Relaxed structures from a DFT study of SiH2OC(CH3)(CHC(CH3)(O)) adsorbed on Co(0001)

They can include metastable forms and reference structures, such as a clean host or a free molecule. Learned potentials proposed many of the starting structures, and made any amorphous part.

A slab (C5Co64H9O2Si, net moment 102.5 μB), relaxed in rev-vdW-DF2 with the first 32 atoms held:
81
Lattice="9.913 0 0 -4.9565 8.5849 0 0 0 22.5" pbc="T T F"
Co 0 1.431 6
Co 2.478 1.431 6
Co 4.957 1.431 6
Co 7.435 1.431 6
Co -1.239 3.577 6
Co 1.239 3.577 6
Co 3.717 3.577 6
Co 6.196 3.577 6
Co -2.478 5.723 6
Co 0 5.723 6
Co 2.478 5.723 6
Co 4.957 5.723 6
Co -3.717 7.87 6
Co -1.239 7.87 6
Co 1.239 7.87 6
Co 3.717 7.87 6
Co 1.239 0.715 8.001
Co 3.717 0.715 8.001
Co 6.196 0.715 8.001
Co 8.674 0.715 8.001
Co 0 2.862 8.001
Co 2.478 2.862 8.001
Co 4.957 2.862 8.001
Co 7.435 2.862 8.001
Co -1.239 5.008 8.001
Co 1.239 5.008 8.001
Co 3.717 5.008 8.001
Co 6.196 5.008 8.001
Co -2.478 7.154 8.001
Co 0 7.154 8.001
Co 2.478 7.154 8.001
Co 4.957 7.154 8.001
Co -0.003 1.424 10.019
Co 2.486 1.43 10.027
Co 4.965 1.423 10.028
Co 1.243 3.577 10.024
Co 3.723 3.576 10.027
Co 0.005 5.721 10.025
Co 2.485 5.725 10.02
Co 4.968 5.703 10.024
Co -3.702 7.86 10.026
Co 1.242 7.872 10.024
Co 3.705 7.885 10.043
Co 7.442 1.433 10.051
Co -1.236 3.577 10.052
Co 6.211 3.576 10.051
Co -2.471 5.73 10.079
Co -1.253 7.852 10.053
Co 1.259 0.735 11.934
Co 4.926 7.135 11.912
Co 3.733 0.714 11.964
Co 6.191 0.701 11.97
Co 4.929 2.839 11.955
Co 7.413 2.843 12.027
Co 0.052 2.858 11.952
Co 2.487 2.867 11.964
Co -1.177 5.013 12.012
Co 1.254 5.014 11.964
Co 3.701 5 11.966
Co 6.137 5.031 12.041
Co 2.469 7.122 12.023
Co 0.017 7.157 11.958
Co 8.707 0.776 12.066
Co -2.519 7.204 12.086
O -2.362 4.341 13.478
H 8.794 1.193 13.584
Si 3.526 8.042 13.842
C 6.575 5.161 13.996
C -2.857 6.538 14.217
H -1.777 6.639 14.393
H 5.389 3.484 14.639
C -3.652 7.617 14.594
H 1.387 1.186 14.677
O 4.93 7.49 14.702
H 2.954 0.375 14.965
C 5.652 4.495 14.984
H 2.644 8.15 15.047
C 1.872 0.308 15.134
H 4.734 5.077 15.125
H 6.166 4.412 15.96
H 1.665 0.349 16.218

A slab (C5Co64H9O2Si, net moment 101.9 μB), relaxed in rev-vdW-DF2 with the first 32 atoms held:
81
Lattice="9.913 0 0 -4.9565 8.5849 0 0 0 22.5" pbc="T T F"
Co 0 1.431 6
Co 2.478 1.431 6
Co 4.957 1.431 6
Co 7.435 1.431 6
Co -1.239 3.577 6
Co 1.239 3.577 6
Co 3.717 3.577 6
Co 6.196 3.577 6
Co -2.478 5.723 6
Co 0 5.723 6
Co 2.478 5.723 6
Co 4.957 5.723 6
Co -3.717 7.87 6
Co -1.239 7.87 6
Co 1.239 7.87 6
Co 3.717 7.87 6
Co 1.239 0.715 8.001
Co 3.717 0.715 8.001
Co 6.196 0.715 8.001
Co 8.674 0.715 8.001
Co 0 2.862 8.001
Co 2.478 2.862 8.001
Co 4.957 2.862 8.001
Co 7.435 2.862 8.001
Co -1.239 5.008 8.001
Co 1.239 5.008 8.001
Co 3.717 5.008 8.001
Co 6.196 5.008 8.001
Co -2.478 7.154 8.001
Co 0 7.154 8.001
Co 2.478 7.154 8.001
Co 4.957 7.154 8.001
Co 2.477 1.429 10.003
Co 4.966 1.43 10.011
Co 7.447 1.428 10.035
Co -1.229 3.563 10.047
Co 3.72 3.581 10.027
Co 6.193 3.583 10.022
Co -2.472 5.736 10.05
Co 0.003 5.717 10.016
Co 2.479 5.715 10.022
Co 4.956 5.731 10.032
Co -3.7 7.866 10.037
Co 1.236 7.866 10.028
Co 3.717 7.875 10.05
Co 0.008 1.421 10.075
Co 1.228 3.567 10.057
Co -1.245 7.852 10.058
Co 7.386 2.889 11.948
Co 1.349 0.723 12.015
Co 3.753 0.744 11.958
Co 6.19 0.728 11.957
Co 8.605 0.708 12.031
Co 2.51 2.868 11.957
Co 4.946 2.859 11.968
Co -1.242 5.003 11.953
Co 1.241 4.982 11.975
Co 3.709 5.01 11.96
Co 6.19 4.999 11.958
Co 0.035 7.095 12.022
Co 2.481 7.141 11.954
Co 4.949 7.154 11.979
Co -0.026 2.86 12.065
Co -2.506 7.133 12.142
H 0.283 6.615 13.479
O -0.345 1.46 13.586
H 4.977 7.526 13.83
C -3.94 8.068 13.765
Si -0.424 8.291 13.825
C 0.859 0.927 13.959
C -2.818 7.215 14.181
H 5.894 5.414 14.45
H 1.582 2.801 14.707
O -1.724 7.824 14.8
H 5.462 0.178 14.9
H -2.291 5.238 14.877
C -3.149 5.923 14.896
C 1.557 1.743 15.01
H 2.571 1.392 15.211
H 0.971 1.672 15.945
H -3.383 6.151 15.954

A slab (C5Co64H9O2Si, net moment 102.2 μB), relaxed in rev-vdW-DF2 with the first 32 atoms held:
81
Lattice="9.913 0 0 -4.9565 8.5849 0 0 0 22.5" pbc="T T F"
Co 0 1.431 6
Co 2.478 1.431 6
Co 4.957 1.431 6
Co 7.435 1.431 6
Co -1.239 3.577 6
Co 1.239 3.577 6
Co 3.717 3.577 6
Co 6.196 3.577 6
Co -2.478 5.723 6
Co 0 5.723 6
Co 2.478 5.723 6
Co 4.957 5.723 6
Co -3.717 7.87 6
Co -1.239 7.87 6
Co 1.239 7.87 6
Co 3.717 7.87 6
Co 1.239 0.715 8.001
Co 3.717 0.715 8.001
Co 6.196 0.715 8.001
Co 8.674 0.715 8.001
Co 0 2.862 8.001
Co 2.478 2.862 8.001
Co 4.957 2.862 8.001
Co 7.435 2.862 8.001
Co -1.239 5.008 8.001
Co 1.239 5.008 8.001
Co 3.717 5.008 8.001
Co 6.196 5.008 8.001
Co -2.478 7.154 8.001
Co 0 7.154 8.001
Co 2.478 7.154 8.001
Co 4.957 7.154 8.001
Co 0.003 1.423 10.028
Co 4.955 1.423 10.023
Co -1.275 3.57 10.031
Co 1.258 3.585 9.998
Co 3.718 3.572 10.043
Co 6.207 3.559 10.046
Co -2.482 5.729 10.03
Co 0.002 5.721 10.026
Co 2.478 5.738 10.039
Co 4.956 5.713 10.025
Co -3.712 7.881 10.034
Co -1.236 7.871 10.023
Co 3.715 7.859 10.042
Co 2.462 1.428 10.052
Co 7.441 1.44 10.064
Co 1.251 7.883 10.065
Co 0.023 2.927 11.894
Co 3.695 0.712 11.955
Co 6.135 0.749 12.037
Co 8.696 0.667 11.974
Co 2.461 2.875 11.989
Co 4.942 2.871 11.969
Co -1.236 5.01 11.96
Co 1.239 5.013 11.967
Co 3.719 4.998 11.969
Co 6.209 4.995 11.958
Co -2.463 7.15 11.969
Co -0.016 7.146 11.955
Co 5.011 7.097 11.951
Co 1.221 0.685 12.084
Co 2.496 7.139 12.054
Co 7.475 2.851 12.155
H 0.994 0.339 13.631
O 2.83 8.345 13.615
Si 0.597 2.024 13.855
C 6.649 0.403 13.975
C 6.648 1.859 13.961
C 7.834 2.694 14.165
H 5.718 2.305 14.339
O -0.919 2.07 14.624
H 6.672 4.479 14.632
H 0.633 7.212 14.591
H -1.47 4.697 14.716
C -2.295 3.994 14.914
C 0.785 8.252 14.924
H 4.765 0.163 15.008
H 1.502 2.264 15.021
H 1.257 8.225 15.923
H 7.607 3.781 15.999

A slab (C5Co64H9O2Si, net moment 102 μB), relaxed in rev-vdW-DF2 with the first 32 atoms held:
81
Lattice="9.913 0 0 -4.9565 8.5849 0 0 0 22.5" pbc="T T F"
Co 0 1.431 6
Co 2.478 1.431 6
Co 4.957 1.431 6
Co 7.435 1.431 6
Co -1.239 3.577 6
Co 1.239 3.577 6
Co 3.717 3.577 6
Co 6.196 3.577 6
Co -2.478 5.723 6
Co 0 5.723 6
Co 2.478 5.723 6
Co 4.957 5.723 6
Co -3.717 7.87 6
Co -1.239 7.87 6
Co 1.239 7.87 6
Co 3.717 7.87 6
Co 1.239 0.715 8.001
Co 3.717 0.715 8.001
Co 6.196 0.715 8.001
Co 8.674 0.715 8.001
Co 0 2.862 8.001
Co 2.478 2.862 8.001
Co 4.957 2.862 8.001
Co 7.435 2.862 8.001
Co -1.239 5.008 8.001
Co 1.239 5.008 8.001
Co 3.717 5.008 8.001
Co 6.196 5.008 8.001
Co -2.478 7.154 8.001
Co 0 7.154 8.001
Co 2.478 7.154 8.001
Co 4.957 7.154 8.001
Co 0.004 1.428 10.025
Co 2.488 1.438 10.027
Co 4.96 1.438 10.042
Co 7.44 1.432 10.034
Co -1.233 3.575 10.02
Co 6.194 3.562 10.04
Co -2.469 5.717 10.026
Co 2.466 5.712 10.021
Co 4.953 5.711 10.034
Co -3.716 7.866 10.021
Co -1.236 7.854 10.008
Co 1.244 7.868 10.01
Co 3.72 7.866 10.029
Co 1.257 3.589 10.079
Co 3.726 3.59 10.072
Co 0.02 5.695 10.085
Co 3.725 0.646 11.943
Co 6.182 5.022 11.945
Co 2.458 7.163 11.948
Co 1.236 0.705 11.951
Co 6.2 0.701 11.962
Co 8.671 0.711 11.969
Co 0.006 2.847 11.952
Co 2.488 2.791 12.017
Co 4.981 2.818 12.048
Co 7.433 2.847 11.971
Co -1.292 4.967 12.03
Co -2.495 7.166 11.953
Co -0.001 7.176 11.97
Co 4.965 7.174 11.954
Co 3.724 5.091 12.053
Co 1.257 4.971 12.191
H -1.692 4.599 13.486
O 3.763 3.118 13.601
Si -0.809 6.203 13.835
C 3.827 4.439 13.945
C 2.585 5.209 13.978
C 1.261 4.651 14.226
H 2.701 6.229 14.367
H 1.756 2.533 14.533
H 5.892 4.374 14.572
H 0.02 2.943 14.674
O 0.385 5.564 14.836
C 1.046 3.297 14.866
C 4.934 4.806 14.898
H -1.729 6.773 14.871
H 5.041 5.896 14.985
H 4.7 4.395 15.898
H 1.147 3.427 15.96

A slab (C5Co64H9O2Si, net moment 102 μB), relaxed in rev-vdW-DF2 with the first 32 atoms held:
81
Lattice="9.913 0 0 -4.9565 8.5849 0 0 0 22.5" pbc="T T F"
Co 0 1.431 6
Co 2.478 1.431 6
Co 4.957 1.431 6
Co 7.435 1.431 6
Co -1.239 3.577 6
Co 1.239 3.577 6
Co 3.717 3.577 6
Co 6.196 3.577 6
Co -2.478 5.723 6
Co 0 5.723 6
Co 2.478 5.723 6
Co 4.957 5.723 6
Co -3.717 7.87 6
Co -1.239 7.87 6
Co 1.239 7.87 6
Co 3.717 7.87 6
Co 1.239 0.715 8.001
Co 3.717 0.715 8.001
Co 6.196 0.715 8.001
Co 8.674 0.715 8.001
Co 0 2.862 8.001
Co 2.478 2.862 8.001
Co 4.957 2.862 8.001
Co 7.435 2.862 8.001
Co -1.239 5.008 8.001
Co 1.239 5.008 8.001
Co 3.717 5.008 8.001
Co 6.196 5.008 8.001
Co -2.478 7.154 8.001
Co 0 7.154 8.001
Co 2.478 7.154 8.001
Co 4.957 7.154 8.001
Co 0.011 1.44 10.011
Co 2.473 1.442 10.046
Co 4.979 1.433 10.005
Co 7.447 1.434 10.025
Co -1.22 3.579 10.033
Co 3.709 3.563 10.045
Co 6.207 3.579 10.028
Co -2.47 5.717 10.024
Co 4.955 5.715 10.031
Co -3.716 7.863 10.009
Co -1.233 7.853 10.015
Co 1.242 7.859 10.018
Co 3.708 7.857 10.036
Co 1.261 3.591 10.083
Co 0.025 5.729 10.073
Co 2.47 5.724 10.088
Co 3.764 0.718 11.894
Co 8.713 0.722 11.95
Co 4.998 2.876 11.947
Co -2.516 7.137 11.944
Co 1.204 0.658 11.981
Co 6.251 0.741 11.956
Co 0.005 2.846 11.974
Co 7.458 2.871 11.968
Co -1.246 5.006 11.959
Co 3.736 4.999 11.973
Co 6.199 5.009 11.968
Co 4.943 7.148 11.963
Co -0.07 7.207 12.042
Co 2.515 2.84 12.1
Co 1.216 5.007 12.138
Co 2.467 7.178 12.051
H 2.805 2.812 13.741
Si 2.333 1.216 13.817
C 1.011 7.881 13.753
C -0.452 7.792 13.938
H 6.346 0.322 13.985
O 3.957 0.522 14.001
O 1.609 5.543 13.952
C 1.983 6.813 14.061
H -2.158 6.734 14.741
H -0.606 5.857 14.869
H 3.931 6.399 14.882
C -1.078 6.846 14.929
H 3.469 8.128 14.947
C 3.097 7.098 15.039
H 1.788 1.179 15.211
H -0.945 7.248 15.951
H 2.714 6.951 16.066
